Relaxed structures from a DFT study of Mn on Ga's site at the Ga core of the 30° Shockley partial in GaAs (F-43m)

They can include metastable forms and reference structures, such as a clean host or a free molecule. Learned potentials proposed many of the starting structures, and made any amorphous part.

The defect in the perfect supercell (As288Ga287Mn, charge -2, net moment 4.9 μB), relaxed in r2SCAN:
576
Lattice="20.8284 -19.6372 0 20.8284 19.6372 0 0 0 16.0337" pbc="T T T"
As 20.826 -17.186 0
Ga 23.139 -16.367 0.001
As 16.199 -13.909 0.001
As 23.14 -13.913 0.001
Ga 18.513 -13.092 0.001
Ga 25.454 -13.093 0.001
As 11.571 -10.636 0
As 18.513 -10.637 0.001
As 25.453 -10.64 0.001
Ga 13.885 -9.818 0.001
Ga 20.827 -9.82 0.001
Ga 27.768 -9.819 -0.001
As 13.885 -7.364 0
As 20.826 -7.366 0.001
As 27.752 -7.366 0.011
Ga 9.256 -6.544 0
Ga 16.199 -6.546 0.001
Ga 23.141 -6.548 0.001
As 9.257 -4.09 -0.001
As 16.201 -4.092 0
As 23.145 -4.094 0
Ga 4.625 -3.273 0
Ga 11.571 -3.271 0
Ga 18.515 -3.274 0
Ga 25.462 -3.278 0
As 4.628 -0.819 -0.001
As 11.572 -0.817 -0.001
As 18.516 -0.821 -0.001
As 25.461 -0.822 0
As 32.394 -0.802 0.011
As 39.34 -0.823 -0.001
Ga 6.941 0.001 0
Ga 13.886 0.003 0
Ga 20.831 -0.002 0
Ga 27.777 -0.005 0
Ga 34.712 0.001 -0.002
As 6.943 2.454 -0.001
As 13.887 2.456 -0.001
As 20.83 2.452 -0.001
As 27.773 2.452 0
As 34.714 2.457 0.001
Ga 9.258 3.277 0
Ga 16.201 3.275 -0.001
Ga 23.144 3.271 0
Ga 30.086 3.274 0.001
Ga 37.027 3.273 0.001
As 9.259 5.729 -0.001
As 23.144 5.725 -0.001
As 30.085 5.729 0
Ga 18.513 6.548 0
Ga 25.457 6.545 0
Ga 32.399 6.546 0.001
Ga 11.573 6.561 -0.001
As 25.457 8.999 -0.001
Ga 13.899 9.834 0.02
Ga 20.825 9.818 0
Ga 27.77 9.819 0
As 13.902 12.26 0.022
As 27.772 12.274 -0.001
Ga 16.188 13.071 0.021
Ga 23.14 13.089 -0.001
As 23.141 15.544 -0.001
Ga 18.499 16.355 -0.001
Ga 20.823 19.633 0.001
Ga 19.668 -16.367 2.005
As 19.669 -13.912 2.005
As 26.615 -13.91 2.004
Ga 15.041 -13.091 2.006
Ga 21.983 -13.093 2.006
As 15.042 -10.637 2.005
As 21.983 -10.639 2.006
As 28.932 -10.635 2.002
Ga 10.413 -9.818 2.005
Ga 17.356 -9.819 2.005
Ga 24.298 -9.821 2.006
As 10.415 -7.363 2.003
As 17.356 -7.365 2.005
As 24.29 -7.367 2.009
As 31.249 -7.36 1.994
Ga 33.583 -6.566 1.999
Ga 12.728 -6.545 2.004
Ga 19.67 -6.547 2.005
Ga 26.604 -6.549 2.01
As 5.785 -4.091 2.003
As 12.729 -4.09 2.003
As 19.673 -4.094 2.004
As 26.617 -4.094 2.005
As 33.554 -4.101 1.994
Ga 8.098 -3.272 2.004
Ga 15.043 -3.272 2.004
Ga 21.988 -3.276 2.005
Ga 28.938 -3.281 1.996
Ga 35.865 -3.284 1.996
As 1.156 -0.82 2.004
As 8.1 -0.818 2.004
As 15.044 -0.818 2.003
As 21.988 -0.821 2.004
As 28.93 -0.822 2.005
As 35.869 -0.824 2.002
Ga 3.469 -0.001 2.004
Ga 10.414 0.002 2.004
Ga 17.359 -0.001 2.004
Ga 24.303 -0.004 2.004
Ga 31.241 0.009 2.009
Ga 38.18 -0.005 2.003
As 3.471 2.454 2.004
As 10.415 2.455 2.004
As 17.359 2.452 2.002
As 24.302 2.452 2.003
As 31.24 2.462 2.009
As 38.184 2.451 2.004
Ga 5.785 3.274 2.004
Ga 12.729 3.277 2.004
Ga 19.673 3.272 2.004
Ga 26.616 3.27 2.005
Ga 33.556 3.274 2.006
As 12.73 5.728 2.002
As 19.673 5.725 2.002
As 26.615 5.726 2.003
As 33.556 5.729 2.005
Ga 15.049 6.537 2.011
Ga 21.986 6.545 2.004
Ga 28.928 6.546 2.005
Ga 8.102 6.55 2.002
As 15.051 8.981 2.012
As 21.987 8.998 2.002
As 28.928 9.001 2.003
Ga 10.421 9.826 1.996
Ga 17.358 9.817 2.007
Ga 24.299 9.818 2.004
As 17.377 12.27 2.012
As 24.301 12.272 2.002
Ga 19.68 13.087 2.01
Ga 26.613 13.092 2.003
As 19.67 15.543 2.002
Ga 21.981 16.362 2.004
As 20.827 -17.185 4.008
Ga 23.141 -16.365 4.009
As 16.198 -13.912 4.009
As 23.143 -13.911 4.008
Ga 18.512 -13.094 4.01
Ga 25.457 -13.091 4.009
As 11.57 -10.636 4.009
As 18.512 -10.639 4.009
As 25.458 -10.637 4.009
Ga 13.884 -9.818 4.009
Ga 20.826 -9.821 4.01
Ga 27.775 -9.818 4.007
As 13.884 -7.364 4.008
As 20.824 -7.366 4.011
As 27.774 -7.364 4.008
Ga 30.095 -6.552 3.999
Ga 9.257 -6.544 4.008
Ga 16.198 -6.546 4.009
Ga 23.138 -6.548 4.013
As 9.257 -4.09 4.008
As 16.2 -4.092 4.008
As 23.144 -4.093 4.009
As 30.089 -4.095 4.006
As 37.026 -4.096 4.005
Ga 4.627 -3.273 4.008
Ga 11.571 -3.271 4.008
Ga 18.515 -3.275 4.008
Ga 25.461 -3.276 4.009
Ga 32.407 -3.282 3.999
As 4.628 -0.818 4.008
As 11.572 -0.818 4.008
As 18.517 -0.822 4.007
As 25.459 -0.821 4.009
As 32.399 -0.823 4.008
As 39.34 -0.823 4.007
Ga 6.942 0.002 4.008
Ga 13.886 0.001 4.008
Ga 20.831 -0.002 4.008
Ga 27.774 -0.005 4.009
Ga 34.713 -0.006 4.007
As 6.944 2.456 4.008
As 13.887 2.454 4.007
As 20.831 2.451 4.007
As 27.772 2.452 4.009
As 34.712 2.451 4.009
Ga 9.258 3.277 4.008
Ga 16.204 3.266 4.01
Ga 23.145 3.27 4.008
Ga 30.084 3.276 4.012
Ga 37.026 3.269 4.009
As 9.259 5.73 4.007
As 16.206 5.716 4.011
As 23.145 5.725 4.007
As 30.084 5.73 4.01
Ga 18.517 6.543 4.009
Ga 25.458 6.544 4.008
Ga 32.398 6.546 4.01
Ga 11.575 6.551 4.007
As 11.574 9.002 4.005
As 18.519 8.995 4.009
As 25.459 8.999 4.007
Ga 13.892 9.817 4.008
Ga 20.831 9.816 4.009
Ga 27.771 9.82 4.008
As 13.888 12.27 4.019
As 20.839 12.27 4.011
As 27.773 12.274 4.006
Ga 16.202 13.084 4.008
Ga 23.148 13.09 4.01
As 23.143 15.545 4.007
Ga 18.509 16.358 4.007
Ga 20.824 19.634 4.008
Ga 19.668 -16.367 6.013
As 19.67 -13.912 6.013
As 26.616 -13.909 6.013
Ga 15.041 -13.093 6.014
Ga 21.984 -13.093 6.013
As 15.041 -10.638 6.013
As 21.985 -10.638 6.013
As 28.931 -10.635 6.013
Ga 10.413 -9.817 6.013
Ga 17.355 -9.82 6.014
Ga 24.301 -9.819 6.013
As 10.414 -7.363 6.012
As 17.353 -7.365 6.013
As 24.301 -7.365 6.013
As 31.244 -7.363 6.013
Ga 33.563 -6.551 6.013
Ga 12.727 -6.545 6.013
Ga 19.666 -6.547 6.014
Ga 26.619 -6.549 6.013
As 5.786 -4.091 6.012
As 12.728 -4.091 6.012
As 19.672 -4.093 6.013
As 26.618 -4.094 6.013
As 33.555 -4.094 6.013
Ga 8.099 -3.271 6.013
Ga 15.043 -3.273 6.013
Ga 21.987 -3.275 6.014
Ga 28.936 -3.28 6.014
Ga 35.87 -3.282 6.013
As 1.156 -0.82 6.012
As 8.101 -0.817 6.012
As 15.044 -0.819 6.012
As 21.987 -0.821 6.013
As 28.93 -0.823 6.013
As 35.869 -0.824 6.013
Ga 3.469 0 6.013
Ga 10.414 0.003 6.013
Ga 17.36 -0.006 6.013
Ga 24.302 -0.003 6.013
Ga 31.246 -0.006 6.013
Ga 38.182 -0.006 6.013
As 17.362 2.445 6.012
As 3.471 2.454 6.012
As 10.416 2.456 6.012
As 24.301 2.452 6.013
As 31.242 2.452 6.013
As 38.184 2.451 6.013
Ga 5.785 3.275 6.013
Ga 12.73 3.276 6.013
Ga 19.674 3.269 6.013
Ga 26.615 3.271 6.013
Ga 33.556 3.27 6.013
As 12.731 5.728 6.012
As 19.676 5.722 6.012
As 26.615 5.726 6.012
As 33.555 5.726 6.013
Ga 8.103 6.549 6.013
Ga 15.047 6.543 6.012
Ga 21.988 6.543 6.012
Ga 28.927 6.549 6.013
As 15.047 8.994 6.012
As 21.991 8.996 6.011
As 28.928 9.003 6.012
Ga 10.421 9.821 6.013
Ga 17.36 9.816 6.012
Ga 24.302 9.817 6.012
As 17.363 12.27 6.012
As 24.308 12.272 6.011
Ga 19.674 13.088 6.012
Ga 26.618 13.092 6.012
As 19.671 15.543 6.012
Ga 21.983 16.361 6.013
As 20.827 -17.185 8.017
Ga 23.141 -16.365 8.017
As 16.198 -13.912 8.017
As 23.143 -13.911 8.017
Ga 18.512 -13.094 8.018
Ga 25.457 -13.091 8.018
As 11.57 -10.636 8.017
As 18.512 -10.639 8.017
As 25.458 -10.637 8.017
Ga 13.884 -9.818 8.018
Ga 20.827 -9.821 8.017
Ga 27.775 -9.818 8.02
As 13.884 -7.364 8.017
As 20.824 -7.366 8.015
As 27.774 -7.364 8.018
Ga 30.095 -6.552 8.027
Ga 9.257 -6.544 8.018
Ga 16.198 -6.546 8.018
Ga 23.139 -6.548 8.015
As 9.257 -4.09 8.016
As 16.2 -4.092 8.017
As 23.145 -4.093 8.017
As 30.089 -4.095 8.02
As 37.026 -4.096 8.019
Ga 4.627 -3.273 8.017
Ga 11.571 -3.271 8.017
Ga 18.515 -3.275 8.018
Ga 25.462 -3.276 8.018
Ga 32.407 -3.282 8.027
As 4.629 -0.818 8.016
As 11.572 -0.818 8.016
As 18.516 -0.822 8.018
As 25.459 -0.821 8.017
As 32.399 -0.823 8.018
As 39.34 -0.823 8.017
Ga 6.942 0.002 8.017
Ga 13.886 0.001 8.017
Ga 20.831 -0.002 8.018
Ga 27.775 -0.005 8.018
Ga 34.713 -0.006 8.02
As 6.944 2.456 8.016
As 13.887 2.454 8.016
As 20.831 2.451 8.017
As 27.772 2.452 8.016
As 34.713 2.451 8.017
Ga 9.258 3.277 8.017
Ga 16.204 3.266 8.014
Ga 23.144 3.27 8.018
Ga 30.084 3.276 8.015
Ga 37.026 3.269 8.018
As 9.26 5.73 8.017
As 16.206 5.716 8.011
As 23.145 5.725 8.017
As 30.084 5.73 8.015
Ga 18.517 6.543 8.015
Ga 25.458 6.544 8.018
Ga 32.398 6.546 8.017
Ga 11.575 6.55 8.018
As 11.574 9.002 8.019
As 18.52 8.995 8.014
As 25.458 8.999 8.017
Ga 13.892 9.817 8.017
Ga 20.831 9.816 8.015
Ga 27.77 9.82 8.018
As 13.888 12.27 8.005
As 20.84 12.27 8.011
As 27.773 12.274 8.017
Ga 16.202 13.084 8.017
Ga 23.149 13.09 8.014
As 23.143 15.545 8.016
Ga 18.51 16.358 8.018
Ga 20.824 19.634 8.017
Ga 19.668 -16.367 10.022
As 19.669 -13.912 10.021
As 26.615 -13.91 10.021
Ga 15.041 -13.091 10.021
Ga 21.983 -13.093 10.021
As 15.042 -10.637 10.021
As 21.983 -10.639 10.021
As 28.932 -10.635 10.023
Ga 10.413 -9.818 10.022
Ga 17.355 -9.819 10.022
Ga 24.298 -9.821 10.021
As 10.414 -7.363 10.021
As 17.356 -7.365 10.021
As 24.291 -7.366 10.017
As 31.25 -7.36 10.032
Ga 33.584 -6.566 10.026
Ga 12.727 -6.545 10.022
Ga 19.67 -6.547 10.022
Ga 26.604 -6.55 10.018
As 5.785 -4.091 10.021
As 12.729 -4.09 10.021
As 19.673 -4.093 10.021
As 26.618 -4.094 10.021
As 33.554 -4.101 10.031
Ga 8.098 -3.272 10.021
Ga 15.043 -3.272 10.022
Ga 21.988 -3.276 10.022
Ga 28.939 -3.282 10.032
Ga 35.865 -3.284 10.029
As 1.157 -0.82 10.02
As 8.1 -0.818 10.02
As 15.044 -0.818 10.021
As 21.988 -0.821 10.021
As 28.931 -0.823 10.021
As 35.869 -0.824 10.023
Ga 3.469 -0.001 10.021
Ga 10.414 0.002 10.021
Ga 17.359 -0.001 10.022
Ga 24.303 -0.004 10.023
Ga 31.241 0.009 10.018
Ga 38.18 -0.006 10.023
As 3.471 2.454 10.021
As 10.415 2.455 10.02
As 17.359 2.452 10.021
As 24.302 2.452 10.021
As 31.24 2.462 10.017
As 38.184 2.451 10.021
Ga 5.785 3.274 10.021
Ga 12.729 3.277 10.021
Ga 19.673 3.272 10.022
Ga 26.616 3.27 10.022
Ga 33.556 3.273 10.021
As 12.73 5.728 10.022
As 19.673 5.725 10.021
As 26.615 5.726 10.021
As 33.556 5.729 10.02
Ga 15.049 6.536 10.013
Ga 21.986 6.545 10.021
Ga 28.928 6.546 10.021
Ga 8.102 6.55 10.023
As 15.052 8.981 10.011
As 21.987 8.998 10.021
As 28.928 9.001 10.021
Ga 10.421 9.825 10.029
Ga 17.358 9.816 10.017
Ga 24.299 9.818 10.021
As 17.377 12.27 10.011
As 24.302 12.272 10.021
Ga 19.681 13.087 10.013
Ga 26.613 13.092 10.022
As 19.67 15.543 10.022
Ga 21.981 16.362 10.021
As 20.827 -17.186 12.025
Ga 23.14 -16.367 12.025
As 16.199 -13.909 12.025
As 23.141 -13.913 12.025
Ga 18.513 -13.092 12.026
Ga 25.454 -13.093 12.026
As 11.571 -10.636 12.025
As 18.513 -10.637 12.025
As 25.454 -10.64 12.024
Ga 13.884 -9.818 12.026
Ga 20.827 -9.82 12.026
Ga 27.769 -9.819 12.028
As 13.885 -7.364 12.025
As 20.826 -7.366 12.025
As 27.753 -7.366 12.016
Ga 30.074 -6.566 12.047
Ga 9.256 -6.544 12.026
Ga 16.199 -6.545 12.026
Ga 23.141 -6.548 12.026
As 9.257 -4.09 12.025
As 16.201 -4.092 12.025
As 23.145 -4.094 12.025
As 30.097 -4.101 12.028
As 37.02 -4.102 12.032
Ga 4.625 -3.274 12.025
Ga 11.571 -3.271 12.026
Ga 18.515 -3.274 12.026
Ga 25.462 -3.278 12.027
Ga 32.413 -3.257 12.047
As 4.628 -0.819 12.025
As 11.572 -0.817 12.025
As 18.516 -0.821 12.025
As 25.46 -0.822 12.026
As 32.394 -0.803 12.016
As 39.341 -0.823 12.026
Ga 6.941 0.001 12.025
Ga 13.886 0.003 12.026
Ga 20.831 -0.002 12.026
Ga 27.777 -0.005 12.027
Ga 34.712 0 12.028
As 6.943 2.454 12.025
As 13.887 2.456 12.025
As 20.83 2.452 12.025
As 27.773 2.452 12.025
As 34.714 2.457 12.024
Ga 9.258 3.277 12.025
Ga 16.201 3.275 12.026
Ga 23.145 3.271 12.026
Ga 30.086 3.274 12.026
Ga 37.027 3.273 12.026
As 9.259 5.729 12.026
As 16.2 5.726 12.025
As 23.144 5.725 12.025
As 30.085 5.729 12.025
Ga 18.513 6.548 12.025
Ga 25.457 6.545 12.026
Ga 32.399 6.546 12.026
Ga 11.573 6.561 12.026
As 11.577 9.009 12.032
As 18.513 9 12.025
As 25.458 8.999 12.025
Ga 13.9 9.834 12.004
Ga 20.825 9.818 12.025
Ga 27.77 9.819 12.026
As 13.904 12.259 12.002
As 20.828 12.272 12.025
As 27.772 12.274 12.025
Ga 16.189 13.071 12.003
Ga 23.14 13.089 12.026
As 23.141 15.544 12.025
Ga 18.499 16.355 12.026
Ga 20.823 19.633 12.025
Ga 19.672 -16.362 14.03
As 19.672 -13.908 14.03
As 26.607 -13.918 14.03
Ga 15.041 -13.091 14.03
Ga 21.985 -13.091 14.03
As 28.916 -10.654 14.03
As 15.042 -10.637 14.03
As 21.984 -10.638 14.03
Ga 10.413 -9.818 14.03
Ga 17.356 -9.819 14.031
Ga 24.299 -9.82 14.03
Ga 31.219 -9.802 14.03
As 10.414 -7.363 14.029
As 17.356 -7.365 14.03
As 24.296 -7.366 14.03
As 31.211 -7.376 14.03
Ga 26.613 -6.551 14.03
Ga 12.728 -6.545 14.03
Ga 19.67 -6.547 14.031
Mn 33.556 -6.545 14.028
As 5.785 -4.091 14.029
As 12.729 -4.09 14.029
As 19.673 -4.093 14.03
As 26.619 -4.095 14.03
As 33.556 -4.058 14.03
Ga 8.098 -3.271 14.03
Ga 15.043 -3.272 14.03
Ga 21.988 -3.276 14.031
Ga 28.941 -3.283 14.03
Ga 35.846 -3.258 14.03
As 1.154 -0.823 14.029
As 8.1 -0.818 14.029
As 15.044 -0.818 14.029
As 21.988 -0.821 14.029
As 28.933 -0.824 14.03
As 35.882 -0.803 14.03
Ga 3.466 -0.004 14.03
Ga 10.414 0.003 14.03
Ga 17.359 -0.001 14.03
Ga 24.304 -0.004 14.03
Ga 31.246 0.002 14.03
Ga 38.188 0.008 14.03
As 3.468 2.45 14.029
As 10.415 2.456 14.029
As 17.359 2.452 14.028
As 24.302 2.452 14.029
As 31.241 2.458 14.03
As 38.189 2.461 14.03
Ga 5.78 3.268 14.03
Ga 12.729 3.28 14.029
Ga 19.672 3.273 14.03
Ga 26.616 3.271 14.03
Ga 33.556 3.273 14.03
As 12.73 5.732 14.029
As 19.671 5.726 14.028
As 26.615 5.726 14.029
As 33.556 5.728 14.03
Ga 8.091 6.538 14.03
Ga 21.985 6.545 14.029
Ga 28.928 6.547 14.03
Ga 15.043 6.559 14.029
As 15.036 9.007 14.028
As 21.985 8.999 14.028
As 28.928 9.001 14.029
Ga 17.348 9.824 14.029
Ga 24.298 9.818 14.029
As 17.346 12.275 14.028
As 24.301 12.272 14.028
Ga 19.657 13.085 14.029
Ga 26.613 13.092 14.029
As 19.666 15.541 14.029
Ga 21.977 16.359 14.029
Ga 30.073 -6.565 16.014
As 30.096 -4.101 16.032
As 37.02 -4.102 16.026
Ga 32.412 -3.257 16.014
As 16.2 5.726 16.031
As 11.577 9.009 16.026
As 18.513 9 16.031
As 20.828 12.272 16.031
